Relaxed structures: Pnma Nd2S3(100) on Fm-3m Na2O(110)

1 cell of Nd2S3(100) on 3 of Na2O(110), with [010] along [1-10]; the film is strained by +4.9% and −4.5% in the plane and +0.0% along its normal. The learned potential PET-MAD placed the film on the substrate, for up to three pairs of terminations. DFT then relaxed up to 6 Å on each side of the interface, with the rest of the substrate held and the rest of the film rigid, and the same atoms of each slab alone.

The interface (60 Na, 24 Nd, 30 O and 36 S atoms), relaxed in r2SCAN+rVV10:
150
Lattice="3.8615 0 0 0 16.383 0 0 0 56" pbc="T T F"
Na 0.003 1.464 7.403
Na 0.002 3.99 7.406
Na 0.003 6.925 7.403
Na 0.002 9.451 7.406
Na 0.003 12.386 7.403
Na 0.002 14.912 7.406
O 1.933 2.729 7.558
O 1.933 8.19 7.558
O 1.933 13.651 7.558
O 0 -0.001 9.294
O 0 5.46 9.294
O 0 10.921 9.294
Na 1.932 1.36 9.379
Na 1.931 4.098 9.377
Na 1.932 6.821 9.379
Na 1.931 9.559 9.377
Na 1.932 12.282 9.379
Na 1.931 15.02 9.377
Na 0 1.367 11.289
O 1.932 2.73 11.306
Na 0 4.093 11.289
Na 0 6.829 11.289
O 1.932 8.191 11.306
Na 0 9.554 11.289
Na 0 12.29 11.289
O 1.932 13.652 11.306
Na 0 15.015 11.289
O 0 0 13.209
Na 1.931 1.365 13.209
Na 1.931 4.096 13.209
O 0 5.461 13.209
Na 1.931 6.826 13.209
Na 1.931 9.557 13.209
O 0 10.922 13.209
Na 1.931 12.287 13.209
Na 1.931 15.018 13.209
Na 0 1.365 15.139
O 1.931 2.731 15.139
Na 0 4.096 15.139
Na 0 6.826 15.139
O 1.931 8.191 15.139
Na 0 9.557 15.139
Na 0 12.287 15.139
O 1.931 13.652 15.139
Na 0 15.018 15.139
O 0 0 17.07
Na 1.931 1.365 17.07
Na 1.931 4.096 17.07
O 0 5.461 17.07
Na 1.931 6.826 17.07
Na 1.931 9.557 17.07
O 0 10.922 17.07
Na 1.931 12.287 17.07
Na 1.931 15.018 17.07
Na 0 1.365 19.001
O 1.931 2.731 19.001
Na 0 4.096 19.001
Na 0 6.826 19.001
O 1.931 8.191 19.001
Na 0 9.557 19.001
Na 0 12.287 19.001
O 1.931 13.652 19.001
Na 0 15.018 19.001
O 0 5.443 20.913
Na 1.93 9.552 20.93
O 0 10.945 20.941
Na 1.931 12.284 20.873
Na 1.932 15.046 20.886
Na 1.93 1.373 20.991
Na 1.931 4.09 20.998
Na 1.931 6.812 20.951
O 0 16.369 20.969
Na 0 12.34 22.756
O 1.932 13.683 22.775
Na 0.002 15.002 22.822
Na 0 3.997 22.941
Na 3.861 6.832 22.86
O 1.93 8.298 22.864
Na 3.861 9.551 22.901
Na 3.86 1.321 23.02
O 1.93 2.551 23.002
O 0.001 5.428 24.585
Na 1.928 12.349 24.579
Na 1.935 14.997 24.689
Na 1.93 6.731 24.752
Na 1.93 9.529 24.872
O 3.86 11.216 24.909
Na 1.934 4.176 25.045
Na 1.924 1.379 25.099
O 0.004 16.091 25.125
S 3.86 8.385 26.419
S 3.857 2.32 26.895
S 1.929 13.599 26.945
Nd 3.86 11.474 27.171
Nd 3.86 15.775 27.439
Nd 1.929 7.411 28.124
Nd 1.927 3.081 28.736
S 3.859 5.402 28.783
S 1.929 10.187 28.795
S 1.929 0.21 29.358
S 3.859 12.923 29.956
S 3.859 3.027 30.928
S 1.928 7.754 30.872
Nd 3.859 9.988 30.954
Nd 1.929 14.015 31.544
Nd 3.859 5.863 31.796
Nd 1.929 1.716 32.453
S 1.928 11.236 32.504
S 3.859 15.918 32.63
S 1.93 4.809 33.517
S 3.856 8.394 33.626
S 1.929 13.672 34.51
S 3.86 1.971 34.636
Nd 3.86 11.493 34.689
Nd 1.928 7.349 35.352
Nd 3.857 15.538 35.533
Nd 1.928 3.3 36.194
S 1.93 10.164 36.246
S 3.858 5.482 36.373
S 1.925 0.206 37.256
S 3.861 13.004 37.365
S 1.927 7.728 38.253
S 3.858 3.047 38.378
Nd 3.859 9.907 38.427
Nd 1.928 14.05 39.089
Nd 3.859 5.863 39.277
Nd 1.929 1.716 39.934
S 1.928 11.236 39.985
S 3.859 15.918 40.111
S 1.93 4.809 40.998
S 3.856 8.394 41.107
S 1.929 13.672 41.991
S 3.86 1.971 42.117
Nd 3.86 11.493 42.17
Nd 1.928 7.349 42.833
Nd 3.858 15.526 43.07
Nd 1.928 3.334 43.682
S 1.931 10.124 43.831
S 3.859 5.577 43.987
S 1.927 0.146 44.828
S 3.86 13.126 44.902
S 3.859 2.963 45.813
Nd 3.86 10.175 46.167
S 1.929 7.798 46.407
Nd 1.926 14.099 46.704
Nd 0.001 5.67 46.966
Nd 1.926 1.658 47.455
S 1.931 11.494 47.658
S 3.856 15.98 47.986
S 1.932 4.315 48.469

The strained slab of Pnma Nd2S3(100) alone (24 Nd and 36 S atoms), relaxed in r2SCAN+rVV10:
60
Lattice="3.8615 0 0 0 16.383 0 0 0 35.84" pbc="T T F"
S 3.86 8.932 6.985
S 1.929 13.629 7.433
S 3.86 1.74 7.731
Nd 3.86 11.602 8
Nd 1.929 7.604 8.436
Nd 3.86 15.515 8.67
S 3.86 5.435 8.994
Nd 1.929 3.065 9.182
S 1.929 10.29 9.567
S 1.929 0.088 10.42
S 3.86 13.096 10.52
S 1.929 7.664 11.338
S 3.86 3.098 11.469
Nd 3.86 9.866 11.629
Nd 1.929 14.086 12.225
Nd 3.86 5.872 12.404
Nd 1.93 1.726 13.061
S 1.929 11.246 13.112
S 3.86 15.927 13.238
S 1.931 4.819 14.126
S 3.857 8.404 14.234
S 1.93 13.681 15.119
S 3.861 1.98 15.245
Nd 3.861 11.502 15.297
Nd 1.929 7.359 15.96
Nd 3.858 15.547 16.141
Nd 1.929 3.309 16.803
S 1.93 10.174 16.854
S 3.859 5.491 16.981
S 1.925 0.216 17.864
S 0 13.014 17.974
S 1.928 7.738 18.862
S 3.858 3.056 18.986
Nd 3.86 9.917 19.035
Nd 1.928 14.06 19.697
Nd 3.86 5.872 19.885
Nd 1.93 1.726 20.542
S 1.929 11.246 20.593
S 3.86 15.927 20.719
S 1.931 4.819 21.607
S 3.857 8.404 21.715
S 1.93 13.681 22.6
S 3.861 1.98 22.725
Nd 3.861 11.502 22.778
Nd 1.929 7.359 23.441
Nd 3.859 15.535 23.678
Nd 1.929 3.344 24.291
S 1.932 10.133 24.439
S 3.86 5.586 24.596
S 1.927 0.155 25.437
S 3.861 13.136 25.51
S 3.859 2.973 26.421
Nd 3.861 10.184 26.775
S 1.93 7.807 27.016
Nd 1.927 14.109 27.312
Nd 0.002 5.679 27.574
Nd 1.927 1.668 28.064
S 1.931 11.503 28.267
S 3.857 15.989 28.595
S 1.932 4.324 29.078
